Relaxed structures from a DFT study of SiOC(CH3)(CHC(CH3)(O)) adsorbed on Ni(111)

They can include metastable forms and reference structures, such as a clean host or a free molecule. Learned potentials proposed many of the starting structures, and made any amorphous part.

A slab (C5H7Ni64O2Si, net moment 37.8 μB), relaxed in rev-vdW-DF2 with the first 32 atoms held:
79
Lattice="9.8909 0 0 -4.9455 8.5658 0 0 0 22.5" pbc="T T F"
Ni 0 0 6
Ni 2.473 0 6
Ni 4.946 0 6
Ni 7.418 0 6
Ni -1.236 2.141 6
Ni 1.236 2.141 6
Ni 3.709 2.141 6
Ni 6.182 2.141 6
Ni -2.473 4.283 6
Ni 0 4.283 6
Ni 2.473 4.283 6
Ni 4.946 4.283 6
Ni -3.709 6.424 6
Ni -1.236 6.424 6
Ni 1.236 6.424 6
Ni 3.709 6.424 6
Ni 0 1.428 8.019
Ni 2.473 1.428 8.019
Ni 4.946 1.428 8.019
Ni 7.418 1.428 8.019
Ni -1.236 3.569 8.019
Ni 1.236 3.569 8.019
Ni 3.709 3.569 8.019
Ni 6.182 3.569 8.019
Ni -2.473 5.71 8.019
Ni 0 5.71 8.019
Ni 2.473 5.71 8.019
Ni 4.946 5.71 8.019
Ni -3.709 7.852 8.019
Ni -1.236 7.852 8.019
Ni 1.236 7.852 8.019
Ni 3.709 7.852 8.019
Ni 3.711 0.705 10.038
Ni 8.661 0.704 10.023
Ni 4.953 2.834 9.985
Ni 0.01 2.851 10.02
Ni 2.489 2.876 10.049
Ni 7.42 2.857 10.026
Ni -1.22 4.997 10.029
Ni 3.721 5.001 10.009
Ni 6.205 5.022 10.038
Ni 2.462 7.141 9.995
Ni 1.265 0.71 10.056
Ni 6.158 0.69 10.059
Ni 1.265 4.991 10.05
Ni -2.472 7.131 10.072
Ni -0.012 7.125 10.055
Ni 4.984 7.129 10.057
Ni 5.032 4.205 11.941
Ni -0.001 0.045 12.018
Ni 7.414 0.02 12.022
Ni -1.217 2.145 12.022
Ni 6.211 2.126 12.018
Ni 1.248 2.183 12.025
Ni 3.733 2.18 12.003
Ni -2.436 4.243 12.018
Ni 0.043 4.266 12.019
Ni 1.255 6.431 12.006
Ni 3.685 6.526 11.97
Ni 4.942 0.01 12.131
Ni 2.462 0.061 12.077
Ni -1.225 6.344 12.111
Ni 2.527 4.315 12.188
Ni 6.143 6.437 12.325
Si 4.143 5.208 13.619
O -1.311 8.248 13.673
C -1.284 6.933 14.011
C -2.531 6.162 14.083
H -2.386 5.12 14.394
C -3.85 6.679 14.357
H 0.798 6.957 14.58
H 1.57 0.216 14.65
H 4.769 8.389 14.688
O 5.122 5.73 14.893
C -0.155 6.528 14.926
H -0.057 5.435 14.982
C -4.114 8.034 14.956
H -0.361 6.918 15.941
H -4.084 7.922 16.056

A slab (C5H7Ni64O2Si, net moment 37.4 μB), relaxed in rev-vdW-DF2 with the first 32 atoms held:
79
Lattice="9.8909 0 0 -4.9455 8.5658 0 0 0 22.5" pbc="T T F"
Ni 0 0 6
Ni 2.473 0 6
Ni 4.946 0 6
Ni 7.418 0 6
Ni -1.236 2.141 6
Ni 1.236 2.141 6
Ni 3.709 2.141 6
Ni 6.182 2.141 6
Ni -2.473 4.283 6
Ni 0 4.283 6
Ni 2.473 4.283 6
Ni 4.946 4.283 6
Ni -3.709 6.424 6
Ni -1.236 6.424 6
Ni 1.236 6.424 6
Ni 3.709 6.424 6
Ni 0 1.428 8.019
Ni 2.473 1.428 8.019
Ni 4.946 1.428 8.019
Ni 7.418 1.428 8.019
Ni -1.236 3.569 8.019
Ni 1.236 3.569 8.019
Ni 3.709 3.569 8.019
Ni 6.182 3.569 8.019
Ni -2.473 5.71 8.019
Ni 0 5.71 8.019
Ni 2.473 5.71 8.019
Ni 4.946 5.71 8.019
Ni -3.709 7.852 8.019
Ni -1.236 7.852 8.019
Ni 1.236 7.852 8.019
Ni 3.709 7.852 8.019
Ni 1.25 0.715 10.017
Ni 3.701 0.722 10.001
Ni 6.171 0.709 10
Ni 8.683 0.725 9.974
Ni 0.01 2.861 10.029
Ni 2.488 2.876 10.047
Ni -1.235 4.988 10.023
Ni 3.725 4.994 10.042
Ni 6.181 4.985 10.044
Ni 0.021 7.117 10.049
Ni 2.468 7.121 10.024
Ni 4.939 7.126 10.049
Ni 7.408 2.826 10.054
Ni 4.965 2.854 10.098
Ni 1.25 5.013 10.055
Ni -2.486 7.118 10.065
Ni 7.517 0.02 11.905
Ni 0.036 0.03 11.992
Ni -1.192 2.138 12.03
Ni 1.249 2.141 12.028
Ni 3.69 2.115 12.035
Ni -2.421 4.226 12.012
Ni 0.01 4.278 12.016
Ni 2.478 4.269 12.049
Ni -1.234 6.385 12.03
Ni -0.112 8.525 11.987
Ni -2.499 8.551 12.025
Ni 4.992 4.212 12.113
Ni 6.206 6.377 12.12
Ni 3.687 6.479 12.087
Ni 6.2 2.064 12.185
Ni 1.233 6.462 12.302
Si 6.213 0.192 13.612
O 5.23 5.397 13.686
C 2.849 5.711 13.896
H 2.809 4.594 13.973
C 4.211 6.232 14.007
C 1.586 6.346 14.29
H 0.533 4.482 14.649
H -4.281 7.709 14.673
O 1.631 7.658 14.844
C 0.574 5.511 15.037
H -0.428 5.955 14.962
C 4.615 7.333 14.951
H 3.899 8.158 14.972
H 4.679 6.907 15.97
H 0.861 5.482 16.105

A slab (C5H7Ni64O2Si, net moment 37.4 μB), relaxed in rev-vdW-DF2 with the first 32 atoms held:
79
Lattice="9.8909 0 0 -4.9455 8.5658 0 0 0 22.5" pbc="T T F"
Ni 0 0 6
Ni 2.473 0 6
Ni 4.946 0 6
Ni 7.418 0 6
Ni -1.236 2.141 6
Ni 1.236 2.141 6
Ni 3.709 2.141 6
Ni 6.182 2.141 6
Ni -2.473 4.283 6
Ni 0 4.283 6
Ni 2.473 4.283 6
Ni 4.946 4.283 6
Ni -3.709 6.424 6
Ni -1.236 6.424 6
Ni 1.236 6.424 6
Ni 3.709 6.424 6
Ni 0 1.428 8.019
Ni 2.473 1.428 8.019
Ni 4.946 1.428 8.019
Ni 7.418 1.428 8.019
Ni -1.236 3.569 8.019
Ni 1.236 3.569 8.019
Ni 3.709 3.569 8.019
Ni 6.182 3.569 8.019
Ni -2.473 5.71 8.019
Ni 0 5.71 8.019
Ni 2.473 5.71 8.019
Ni 4.946 5.71 8.019
Ni -3.709 7.852 8.019
Ni -1.236 7.852 8.019
Ni 1.236 7.852 8.019
Ni 3.709 7.852 8.019
Ni 1.226 0.69 10.047
Ni 3.698 0.716 10.001
Ni 6.21 0.706 10.05
Ni -0.001 2.842 10.029
Ni 2.478 2.842 10.017
Ni 7.426 2.857 10.023
Ni 1.241 4.966 9.974
Ni 3.716 5.008 10.048
Ni 6.191 5.002 10.044
Ni -0.001 7.149 10
Ni 4.955 7.125 10.042
Ni 2.484 7.15 10.024
Ni 8.647 0.694 10.055
Ni 4.956 2.876 10.065
Ni -1.217 5.019 10.054
Ni -2.463 7.121 10.098
Ni 1.267 6.328 11.903
Ni 0.013 0.001 12.049
Ni 2.485 0.028 12.036
Ni 4.924 0.116 11.988
Ni -1.229 2.133 12.017
Ni 1.242 2.129 12.028
Ni 3.708 2.17 12.024
Ni 6.216 2.157 12.03
Ni 0.024 4.245 12.03
Ni 2.464 4.235 11.991
Ni -2.399 4.265 12.012
Ni 4.997 4.283 12.119
Ni -3.627 6.418 12.114
Ni 3.649 6.415 12.087
Ni -1.164 6.445 12.185
Ni 2.437 8.547 12.306
Si 0.46 7.365 13.612
O 5.355 5.614 13.685
C 3.89 7.516 13.902
C 4.12 6.076 14.007
H 4.836 8.11 13.977
C 2.707 8.291 14.297
H 3.518 4.121 14.642
H 8.739 1.568 14.662
O 1.592 7.595 14.846
C 3.368 5.168 14.943
C 7.869 1.016 15.048
H 6.983 1.661 14.976
H 2.3 5.394 14.983
H 3.788 5.297 15.958
H 8.038 0.779 16.115

A slab (C5H7Ni64O2Si, net moment 37.6 μB), relaxed in rev-vdW-DF2 with the first 32 atoms held:
79
Lattice="9.8909 0 0 -4.9455 8.5658 0 0 0 22.5" pbc="T T F"
Ni 0 0 6
Ni 2.473 0 6
Ni 4.946 0 6
Ni 7.418 0 6
Ni -1.236 2.141 6
Ni 1.236 2.141 6
Ni 3.709 2.141 6
Ni 6.182 2.141 6
Ni -2.473 4.283 6
Ni 0 4.283 6
Ni 2.473 4.283 6
Ni 4.946 4.283 6
Ni -3.709 6.424 6
Ni -1.236 6.424 6
Ni 1.236 6.424 6
Ni 3.709 6.424 6
Ni 0 1.428 8.019
Ni 2.473 1.428 8.019
Ni 4.946 1.428 8.019
Ni 7.418 1.428 8.019
Ni -1.236 3.569 8.019
Ni 1.236 3.569 8.019
Ni 3.709 3.569 8.019
Ni 6.182 3.569 8.019
Ni -2.473 5.71 8.019
Ni 0 5.71 8.019
Ni 2.473 5.71 8.019
Ni 4.946 5.71 8.019
Ni -3.709 7.852 8.019
Ni -1.236 7.852 8.019
Ni 1.236 7.852 8.019
Ni 3.709 7.852 8.019
Ni 1.246 0.707 10.028
Ni 6.17 0.698 10.038
Ni 8.646 0.714 10.038
Ni 0.008 2.843 10.039
Ni 4.912 2.84 10.04
Ni 7.446 2.861 9.99
Ni 1.247 4.984 10.022
Ni 3.713 4.994 10.023
Ni 6.188 4.985 10.022
Ni 0.007 7.129 10.022
Ni 2.476 7.149 10.039
Ni 4.952 7.139 10.018
Ni -2.46 7.152 10.049
Ni 3.717 0.717 10.069
Ni 2.491 2.832 10.059
Ni -1.225 5.021 10.058
Ni 6.215 2.252 11.931
Ni 1.222 2.15 12.026
Ni -2.454 4.3 12.018
Ni 0.022 4.263 12.025
Ni 2.495 4.268 12.018
Ni 4.945 4.293 12.021
Ni 1.298 6.364 12.004
Ni 3.732 6.408 12.026
Ni 6.165 6.406 11.998
Ni 4.94 8.556 12.004
Ni 2.415 0.019 12.108
Ni -1.232 2.15 12.052
Ni -1.212 6.389 12.108
Ni 0.041 8.496 12.067
Ni 2.533 8.531 12.128
Ni 3.76 2.13 12.329
Si 6.251 0.988 13.643
O -0.899 7.575 13.685
C 2.852 1.1 14.042
C -2.053 8.205 14.006
C 3.968 1.975 14.348
H 1.878 1.504 14.351
H -3.11 6.401 14.539
H 2.759 3.73 14.738
O 5.15 1.378 14.849
H 4.52 3.985 14.896
C -2.992 7.437 14.897
H -3.98 7.915 14.945
C 3.702 3.271 15.069
H -2.564 7.402 15.916
H 3.649 3.069 16.155

A slab (C5H7Ni64O2Si, net moment 37.5 μB), relaxed in rev-vdW-DF2 with the first 32 atoms held:
79
Lattice="9.8909 0 0 -4.9455 8.5658 0 0 0 22.5" pbc="T T F"
Ni 0 0 6
Ni 2.473 0 6
Ni 4.946 0 6
Ni 7.418 0 6
Ni -1.236 2.141 6
Ni 1.236 2.141 6
Ni 3.709 2.141 6
Ni 6.182 2.141 6
Ni -2.473 4.283 6
Ni 0 4.283 6
Ni 2.473 4.283 6
Ni 4.946 4.283 6
Ni -3.709 6.424 6
Ni -1.236 6.424 6
Ni 1.236 6.424 6
Ni 3.709 6.424 6
Ni 0 1.428 8.019
Ni 2.473 1.428 8.019
Ni 4.946 1.428 8.019
Ni 7.418 1.428 8.019
Ni -1.236 3.569 8.019
Ni 1.236 3.569 8.019
Ni 3.709 3.569 8.019
Ni 6.182 3.569 8.019
Ni -2.473 5.71 8.019
Ni 0 5.71 8.019
Ni 2.473 5.71 8.019
Ni 4.946 5.71 8.019
Ni -3.709 7.852 8.019
Ni -1.236 7.852 8.019
Ni 1.236 7.852 8.019
Ni 3.709 7.852 8.019
Ni 6.194 0.71 9.999
Ni 8.662 0.708 10.031
Ni 0.011 2.851 10.03
Ni 2.479 2.857 10.026
Ni 4.947 2.852 10.019
Ni 7.419 2.854 10.019
Ni -1.223 4.976 9.991
Ni 1.24 5.006 10.046
Ni 6.193 5.016 10.041
Ni 0.011 7.139 10.005
Ni 4.953 7.132 10.038
Ni -2.476 7.162 10.047
Ni 1.24 0.696 10.081
Ni 3.686 0.7 10.06
Ni 3.715 5.014 10.055
Ni 2.481 7.127 10.07
Ni -1.264 6.347 11.939
Ni 7.388 0.042 12.007
Ni 4.976 0.066 12
Ni -1.236 2.161 12.016
Ni 1.248 2.157 12.017
Ni 3.717 2.163 12.02
Ni 6.191 2.156 12.019
Ni 0.01 4.262 12.042
Ni 2.489 4.274 12.033
Ni 4.967 4.256 12.011
Ni 7.429 4.258 12.016
Ni 9.841 0.018 12.052
Ni -3.638 6.413 12.137
Ni 1.274 6.394 12.117
Ni 3.754 6.396 12.137
Ni 2.512 0.013 12.29
Si -0.169 7.166 13.601
O 4.56 7.377 13.644
C -4.035 7.05 13.995
H 1.019 0.61 14.343
C -3.271 8.3 14.251
H 5.378 5.041 14.637
C -1.994 8.514 14.758
H 4.384 1.537 14.954
H 2.677 2.07 15.043
C 5.983 5.898 14.969
O -1.093 7.498 14.991
H -2.862 5.582 15.072
C 3.379 1.269 15.314
H 5.613 6.23 15.957
H 3.431 1.187 16.413
